Relaxed surfaces of InTi3N2 (P63/mmc)

Miller indices refer to the conventional cell with roughly a = 3.1 Å, c = 18.8 Å. A slab's termination, or an adsorbate's site, needn't be the most stable one. Unless it was free, the lattice is the bulk crystal's, which may come from another functional.

A (10-10) slab (8 In, 16 N and 24 Ti atoms), relaxed in RPBE with the first 32 atoms held:
48
Lattice="3.0944 0 0 0 19.041 0 0 0 28.0993" pbc="T T F"
Ti 0 2.315 10.923
Ti 0 7.206 10.923
N 0 10.778 10.923
N 0 17.784 10.923
N 1.547 1.257 11.816
N 1.547 8.263 11.816
Ti 1.547 11.835 11.816
Ti 1.547 16.726 11.816
Ti 0 0 12.71
In 0 4.76 12.71
Ti 0 9.52 12.71
In 0 14.281 12.71
Ti 1.547 2.315 13.603
Ti 1.547 7.206 13.603
N 1.547 10.778 13.603
N 1.547 17.784 13.603
N 0 1.257 14.496
N 0 8.263 14.496
Ti 0 11.835 14.496
Ti 0 16.726 14.496
Ti 1.547 0 15.39
In 1.547 4.76 15.39
Ti 1.547 9.52 15.39
In 1.547 14.281 15.39
Ti 0 2.315 16.283
Ti 0 7.206 16.283
N 0 10.778 16.283
N 0 17.784 16.283
N 1.547 1.257 17.176
N 1.547 8.263 17.176
Ti 1.547 11.835 17.176
Ti 1.547 16.726 17.176
In 0 4.76 7.213
Ti 1.547 2.273 8.448
Ti 1.547 7.247 8.448
N 0 1.127 9.094
N 0 8.394 9.094
In 1.547 4.76 9.977
Ti 1.547 0.047 10.163
Ti 1.547 9.474 10.163
Ti 0 9.567 17.937
Ti 0 18.994 17.937
In 0 14.281 18.122
N 1.547 10.647 19.006
N 1.547 17.914 19.006
Ti 0 11.794 19.651
Ti 0 16.768 19.651
In 1.547 14.281 20.886

A (10-10) slab (8 In, 16 N and 24 Ti atoms), relaxed in RPBE with the first 24 atoms held:
48
Lattice="3.0944 0 0 0 19.041 0 0 0 28.0993" pbc="T T F"
In 0 4.76 5.963
Ti 1.547 2.273 7.198
Ti 1.547 7.247 7.198
N 0 1.127 7.844
N 0 8.394 7.844
In 1.547 4.76 8.727
Ti 1.547 0.047 8.913
Ti 1.547 9.474 8.913
Ti 0 2.315 9.673
Ti 0 7.206 9.673
N 0 10.778 9.673
N 0 17.784 9.673
N 1.547 1.257 10.566
N 1.547 8.263 10.566
Ti 1.547 11.835 10.566
Ti 1.547 16.726 10.566
Ti 0 0 11.46
In 0 4.76 11.46
Ti 0 9.52 11.46
In 0 14.281 11.46
Ti 1.547 2.315 12.353
Ti 1.547 7.206 12.353
N 1.547 10.778 12.353
N 1.547 17.784 12.353
Ti 0 11.842 13.25
Ti 0 16.72 13.25
N 0 1.26 13.254
N 0 8.261 13.254
Ti 1.547 9.554 14.091
In 1.547 14.281 14.143
Ti 1.547 19.008 14.091
In 1.547 4.76 14.454
N 0 10.787 14.994
N 0 17.774 14.994
Ti 0 2.211 15.056
Ti 0 7.309 15.056
N 1.547 1.255 15.931
N 1.547 8.266 15.931
Ti 1.547 11.887 15.91
Ti 1.547 16.675 15.91
Ti 0 9.62 16.678
Ti 0 18.942 16.678
In 0 14.281 16.872
N 1.547 10.676 17.736
N 1.547 17.885 17.736
Ti 0 11.813 18.391
Ti 0 16.748 18.391
In 1.547 14.281 19.634

A (10-10) slab with H added as an adsorbate (1 H, 16 In, 32 N and 48 Ti atoms), relaxed in RPBE with the first 48 atoms held:
97
Lattice="6.1889 0 0 0 19.041 0 0 0 28.0993" pbc="T T F"
In 0 4.76 5.963
In 3.094 4.76 5.963
Ti 1.547 2.273 7.198
Ti 4.642 2.273 7.198
Ti 1.547 7.247 7.198
Ti 4.642 7.247 7.198
N 0 1.127 7.844
N 3.094 1.127 7.844
N 0 8.394 7.844
N 3.094 8.394 7.844
In 1.547 4.76 8.727
In 4.642 4.76 8.727
Ti 1.547 0.047 8.913
Ti 4.642 0.047 8.913
Ti 1.547 9.474 8.913
Ti 4.642 9.474 8.913
Ti 0 2.315 9.673
Ti 3.094 2.315 9.673
Ti 0 7.206 9.673
Ti 3.094 7.206 9.673
N 0 10.778 9.673
N 3.094 10.778 9.673
N 0 17.784 9.673
N 3.094 17.784 9.673
N 1.547 1.257 10.566
N 4.642 1.257 10.566
N 1.547 8.263 10.566
N 4.642 8.263 10.566
Ti 1.547 11.835 10.566
Ti 4.642 11.835 10.566
Ti 1.547 16.726 10.566
Ti 4.642 16.726 10.566
Ti 0 0 11.46
Ti 3.094 0 11.46
In 0 4.76 11.46
In 3.094 4.76 11.46
Ti 0 9.52 11.46
Ti 3.094 9.52 11.46
In 0 14.281 11.46
In 3.094 14.281 11.46
Ti 1.547 2.315 12.353
Ti 4.642 2.315 12.353
Ti 1.547 7.206 12.353
Ti 4.642 7.206 12.353
N 1.547 10.778 12.353
N 4.642 10.778 12.353
N 1.547 17.784 12.353
N 4.642 17.784 12.353
N 0 1.259 13.253
N 3.094 1.259 13.253
N 0 8.264 13.252
N 3.095 8.264 13.252
Ti 3.095 11.843 13.257
Ti 6.188 11.843 13.257
Ti 0 16.72 13.258
Ti 3.094 16.72 13.258
Ti 1.547 9.549 14.087
Ti 4.642 9.555 14.09
Ti 1.547 19.009 14.09
Ti 4.642 19.008 14.089
In 1.547 14.282 14.152
In 4.642 14.28 14.155
In 1.547 4.761 14.447
In 4.642 4.759 14.445
Ti 0 2.217 15.049
Ti 3.095 2.217 15.049
Ti 3.096 7.304 15.047
Ti 6.187 7.304 15.047
N 3.098 10.786 14.999
N 6.185 10.786 14.999
N 3.096 17.779 14.997
N 6.188 17.779 14.997
N 1.547 1.262 15.926
N 4.642 1.263 15.925
N 1.547 8.254 15.916
N 4.642 8.257 15.925
Ti 1.547 11.882 15.911
Ti 4.642 11.886 15.941
Ti 1.547 16.67 15.921
Ti 4.642 16.67 15.92
Ti 3.102 9.616 16.672
Ti 6.182 9.616 16.672
Ti 0.001 18.955 16.668
Ti 3.094 18.955 16.668
In 0.006 14.269 16.898
In 3.088 14.269 16.898
N 1.547 10.624 17.679
N 1.547 17.899 17.732
N 4.642 17.921 17.729
N 4.642 10.671 17.751
Ti 0.056 11.779 18.432
Ti 3.038 11.779 18.432
Ti 3.119 16.784 18.393
Ti 6.164 16.784 18.393
H 1.547 12.208 19.661
In 4.642 14.279 19.67
In 1.547 14.558 19.687

A (10-10) slab with H added as an adsorbate (1 H, 16 In, 32 N and 48 Ti atoms), relaxed in RPBE with the first 48 atoms held:
97
Lattice="6.1889 0 0 0 19.041 0 0 0 28.0993" pbc="T T F"
In 0 4.76 5.963
In 3.094 4.76 5.963
Ti 1.547 2.273 7.198
Ti 4.642 2.273 7.198
Ti 1.547 7.247 7.198
Ti 4.642 7.247 7.198
N 0 1.127 7.844
N 3.094 1.127 7.844
N 0 8.394 7.844
N 3.094 8.394 7.844
In 1.547 4.76 8.727
In 4.642 4.76 8.727
Ti 1.547 0.047 8.913
Ti 4.642 0.047 8.913
Ti 1.547 9.474 8.913
Ti 4.642 9.474 8.913
Ti 0 2.315 9.673
Ti 3.094 2.315 9.673
Ti 0 7.206 9.673
Ti 3.094 7.206 9.673
N 0 10.778 9.673
N 3.094 10.778 9.673
N 0 17.784 9.673
N 3.094 17.784 9.673
N 1.547 1.257 10.566
N 4.642 1.257 10.566
N 1.547 8.263 10.566
N 4.642 8.263 10.566
Ti 1.547 11.835 10.566
Ti 4.642 11.835 10.566
Ti 1.547 16.726 10.566
Ti 4.642 16.726 10.566
Ti 0 0 11.46
Ti 3.094 0 11.46
In 0 4.76 11.46
In 3.094 4.76 11.46
Ti 0 9.52 11.46
Ti 3.094 9.52 11.46
In 0 14.281 11.46
In 3.094 14.281 11.46
Ti 1.547 2.315 12.353
Ti 4.642 2.315 12.353
Ti 1.547 7.206 12.353
Ti 4.642 7.206 12.353
N 1.547 10.778 12.353
N 4.642 10.778 12.353
N 1.547 17.784 12.353
N 4.642 17.784 12.353
Ti 3.094 16.718 13.246
N 0 1.259 13.257
N 3.094 1.258 13.254
N 0 8.261 13.256
N 3.094 8.262 13.255
Ti 0 11.845 13.255
Ti 3.094 11.843 13.253
Ti 0 16.726 13.253
Ti 1.547 9.554 14.09
Ti 4.642 9.554 14.09
In 1.545 14.284 14.148
In 4.644 14.284 14.148
Ti 1.547 19.003 14.098
Ti 4.642 19.003 14.098
In 1.547 4.758 14.454
In 4.641 4.758 14.454
N 0 10.786 14.995
N 3.094 10.791 14.996
N 0 17.768 15.005
N 3.094 17.769 14.992
Ti 0 2.21 15.058
Ti 3.094 2.207 15.058
Ti 0 7.306 15.056
Ti 3.094 7.308 15.055
N 1.547 1.252 15.933
N 4.641 1.252 15.933
N 1.547 8.266 15.926
N 4.642 8.266 15.926
Ti 1.544 11.897 15.919
Ti 4.645 11.897 15.919
Ti 1.556 16.684 15.907
Ti 4.633 16.684 15.907
Ti 0 9.615 16.672
Ti 3.094 9.615 16.669
Ti 0 18.943 16.683
Ti 3.094 18.948 16.68
In 0 14.336 16.906
In 3.094 14.286 16.884
N 1.546 10.67 17.729
N 4.643 10.67 17.729
N 1.543 17.875 17.726
N 4.646 17.875 17.726
Ti 0 11.807 18.388
Ti 3.094 11.795 18.39
Ti 3.094 16.756 18.402
Ti 0 16.871 18.577
In 1.563 14.254 19.637
In 4.626 14.254 19.637
H 0 17.495 20.23

A (10-10) slab with OH added as an adsorbate (1 H, 16 In, 32 N, 1 O and 48 Ti atoms), relaxed in RPBE with the first 48 atoms held:
98
Lattice="6.1889 0 0 0 19.041 0 0 0 28.0993" pbc="T T F"
In 0 4.76 5.963
In 3.094 4.76 5.963
Ti 1.547 2.273 7.198
Ti 4.642 2.273 7.198
Ti 1.547 7.247 7.198
Ti 4.642 7.247 7.198
N 0 1.127 7.844
N 3.094 1.127 7.844
N 0 8.394 7.844
N 3.094 8.394 7.844
In 1.547 4.76 8.727
In 4.642 4.76 8.727
Ti 1.547 0.047 8.913
Ti 4.642 0.047 8.913
Ti 1.547 9.474 8.913
Ti 4.642 9.474 8.913
Ti 0 2.315 9.673
Ti 3.094 2.315 9.673
Ti 0 7.206 9.673
Ti 3.094 7.206 9.673
N 0 10.778 9.673
N 3.094 10.778 9.673
N 0 17.784 9.673
N 3.094 17.784 9.673
N 1.547 1.257 10.566
N 4.642 1.257 10.566
N 1.547 8.263 10.566
N 4.642 8.263 10.566
Ti 1.547 11.835 10.566
Ti 4.642 11.835 10.566
Ti 1.547 16.726 10.566
Ti 4.642 16.726 10.566
Ti 0 0 11.46
Ti 3.094 0 11.46
In 0 4.76 11.46
In 3.094 4.76 11.46
Ti 0 9.52 11.46
Ti 3.094 9.52 11.46
In 0 14.281 11.46
In 3.094 14.281 11.46
Ti 1.547 2.315 12.353
Ti 4.642 2.315 12.353
Ti 1.547 7.206 12.353
Ti 4.642 7.206 12.353
N 1.547 10.778 12.353
N 4.642 10.778 12.353
N 1.547 17.784 12.353
N 4.642 17.784 12.353
N 0 8.266 13.25
N 3.095 8.266 13.25
N 0 1.258 13.25
N 3.094 1.258 13.25
Ti 0 11.844 13.262
Ti 3.095 11.844 13.262
Ti 0.001 16.717 13.263
Ti 3.094 16.717 13.263
Ti 1.547 9.549 14.086
Ti 4.642 9.555 14.092
Ti 1.547 19.009 14.088
Ti 4.642 19.01 14.087
In 1.547 14.282 14.17
In 4.642 14.276 14.18
In 1.547 4.762 14.439
In 4.642 4.758 14.434
Ti 0 2.227 15.04
Ti 3.094 2.227 15.04
Ti 3.097 7.294 15.036
Ti 6.187 7.294 15.036
N 3.098 10.791 15.004
N 6.185 10.791 15.004
N 0 17.779 14.999
N 3.095 17.779 14.999
N 1.547 1.272 15.916
N 4.642 1.273 15.913
N 1.547 8.246 15.898
N 4.642 8.243 15.92
Ti 1.547 11.885 15.924
Ti 1.547 16.663 15.932
Ti 4.642 16.668 15.922
Ti 4.642 11.878 15.953
Ti 3.11 9.602 16.659
Ti 6.173 9.602 16.659
Ti 0 18.971 16.653
Ti 3.095 18.971 16.653
In 0.004 14.242 16.971
In 3.091 14.242 16.971
N 1.547 10.608 17.597
N 1.547 17.922 17.721
N 4.642 17.944 17.713
N 4.642 10.654 17.769
Ti 3.119 16.819 18.392
Ti 6.164 16.819 18.392
Ti 0.075 11.69 18.525
Ti 3.02 11.69 18.525
In 4.642 14.279 19.743
In 1.547 14.701 19.767
O 1.547 11.375 20.001
H 1.547 11.907 20.813

A (10-10) slab with OH added as an adsorbate (1 H, 16 In, 32 N, 1 O and 48 Ti atoms), relaxed in RPBE with the first 48 atoms held:
98
Lattice="6.1889 0 0 0 19.041 0 0 0 28.0993" pbc="T T F"
In 0 4.76 5.963
In 3.094 4.76 5.963
Ti 1.547 2.273 7.198
Ti 4.642 2.273 7.198
Ti 1.547 7.247 7.198
Ti 4.642 7.247 7.198
N 0 1.127 7.844
N 3.094 1.127 7.844
N 0 8.394 7.844
N 3.094 8.394 7.844
In 1.547 4.76 8.727
In 4.642 4.76 8.727
Ti 1.547 0.047 8.913
Ti 4.642 0.047 8.913
Ti 1.547 9.474 8.913
Ti 4.642 9.474 8.913
Ti 0 2.315 9.673
Ti 3.094 2.315 9.673
Ti 0 7.206 9.673
Ti 3.094 7.206 9.673
N 0 10.778 9.673
N 3.094 10.778 9.673
N 0 17.784 9.673
N 3.094 17.784 9.673
N 1.547 1.257 10.566
N 4.642 1.257 10.566
N 1.547 8.263 10.566
N 4.642 8.263 10.566
Ti 1.547 11.835 10.566
Ti 4.642 11.835 10.566
Ti 1.547 16.726 10.566
Ti 4.642 16.726 10.566
Ti 0 0 11.46
Ti 3.094 0 11.46
In 0 4.76 11.46
In 3.094 4.76 11.46
Ti 0 9.52 11.46
Ti 3.094 9.52 11.46
In 0 14.281 11.46
In 3.094 14.281 11.46
Ti 1.547 2.315 12.353
Ti 4.642 2.315 12.353
Ti 1.547 7.206 12.353
Ti 4.642 7.206 12.353
N 1.547 10.778 12.353
N 4.642 10.778 12.353
N 1.547 17.784 12.353
N 4.642 17.784 12.353
N 0 1.259 13.256
N 3.094 1.258 13.256
N 0 8.261 13.259
N 3.094 8.264 13.253
Ti 0 11.834 13.253
Ti 3.094 11.844 13.251
Ti 0 16.716 13.258
Ti 3.094 16.721 13.255
Ti 1.546 9.559 14.099
Ti 4.643 9.559 14.099
In 1.541 14.278 14.145
In 4.647 14.278 14.145
Ti 1.547 19.007 14.09
Ti 4.642 19.007 14.09
In 1.547 4.761 14.454
In 4.642 4.761 14.457
N 0 10.793 15.005
N 3.094 10.791 14.992
N 0 17.777 14.996
N 3.094 17.767 14.998
Ti 0 2.215 15.056
Ti 3.094 2.211 15.055
Ti 0 7.31 15.061
Ti 3.094 7.31 15.05
N 1.546 1.253 15.927
N 4.643 1.253 15.927
N 1.548 8.268 15.93
N 4.641 8.268 15.93
Ti 1.555 11.88 15.908
Ti 4.634 11.88 15.909
Ti 1.54 16.656 15.918
Ti 4.649 16.656 15.918
Ti 0 9.634 16.683
Ti 3.095 9.607 16.67
Ti 0 18.945 16.669
Ti 3.094 18.942 16.667
In 0 14.193 16.932
In 3.095 14.283 16.868
N 1.543 10.692 17.705
N 4.647 10.692 17.704
N 1.547 17.888 17.728
N 4.642 17.888 17.728
Ti 3.094 11.828 18.362
Ti 0 16.756 18.386
Ti 3.094 16.762 18.39
Ti 0 11.599 18.737
In 1.57 14.33 19.637
In 4.619 14.337 19.64
O 0.007 10.848 20.427
H 6.148 11.208 21.323

A (10-10) slab (16 In, 32 N and 48 Ti atoms), relaxed in RPBE with the first 48 atoms held:
96
Lattice="6.1889 0 0 0 19.041 0 0 0 28.0993" pbc="T T F"
In 0 4.76 5.963
In 3.094 4.76 5.963
Ti 1.547 2.273 7.198
Ti 4.642 2.273 7.198
Ti 1.547 7.247 7.198
Ti 4.642 7.247 7.198
N 0 1.127 7.844
N 3.094 1.127 7.844
N 0 8.394 7.844
N 3.094 8.394 7.844
In 1.547 4.76 8.727
In 4.642 4.76 8.727
Ti 1.547 0.047 8.913
Ti 4.642 0.047 8.913
Ti 1.547 9.474 8.913
Ti 4.642 9.474 8.913
Ti 0 2.315 9.673
Ti 3.094 2.315 9.673
Ti 0 7.206 9.673
Ti 3.094 7.206 9.673
N 0 10.778 9.673
N 3.094 10.778 9.673
N 0 17.784 9.673
N 3.094 17.784 9.673
N 1.547 1.257 10.566
N 4.642 1.257 10.566
N 1.547 8.263 10.566
N 4.642 8.263 10.566
Ti 1.547 11.835 10.566
Ti 4.642 11.835 10.566
Ti 1.547 16.726 10.566
Ti 4.642 16.726 10.566
Ti 0 0 11.46
Ti 3.094 0 11.46
In 0 4.76 11.46
In 3.094 4.76 11.46
Ti 0 9.52 11.46
Ti 3.094 9.52 11.46
In 0 14.281 11.46
In 3.094 14.281 11.46
Ti 1.547 2.315 12.353
Ti 4.642 2.315 12.353
Ti 1.547 7.206 12.353
Ti 4.642 7.206 12.353
N 1.547 10.778 12.353
N 4.642 10.778 12.353
N 1.547 17.784 12.353
N 4.642 17.784 12.353
N 0 1.259 13.256
N 3.094 1.259 13.256
N 0 8.259 13.255
N 3.094 8.259 13.255
Ti 0 11.84 13.252
Ti 3.094 11.84 13.252
Ti 0 16.719 13.251
Ti 3.094 16.719 13.251
Ti 1.547 9.553 14.091
Ti 4.642 9.553 14.091
In 1.547 14.279 14.143
In 4.642 14.279 14.143
Ti 1.547 19.006 14.091
Ti 4.642 19.007 14.091
In 1.547 4.758 14.455
In 4.642 4.757 14.453
N 0.001 10.782 14.995
N 3.094 10.782 14.995
N 3.095 17.775 14.994
N 6.188 17.775 14.994
Ti 0 2.208 15.06
Ti 3.094 2.208 15.06
Ti 3.095 7.307 15.056
Ti 6.188 7.307 15.056
N 1.547 1.25 15.933
N 4.642 1.251 15.932
N 1.547 8.264 15.929
N 4.642 8.264 15.932
Ti 1.547 11.882 15.912
Ti 4.642 11.883 15.914
Ti 1.547 16.672 15.911
Ti 4.642 16.672 15.91
Ti 0 9.614 16.679
Ti 3.094 9.614 16.679
Ti 0 18.939 16.679
Ti 3.095 18.939 16.679
In 0.001 14.277 16.875
In 3.093 14.277 16.875
N 1.547 10.67 17.74
N 4.642 10.675 17.74
N 1.547 17.878 17.736
N 4.642 17.882 17.738
Ti 0.001 11.807 18.395
Ti 3.094 11.807 18.395
Ti 3.096 16.744 18.392
Ti 6.188 16.744 18.392
In 1.547 14.274 19.636
In 4.642 14.277 19.636
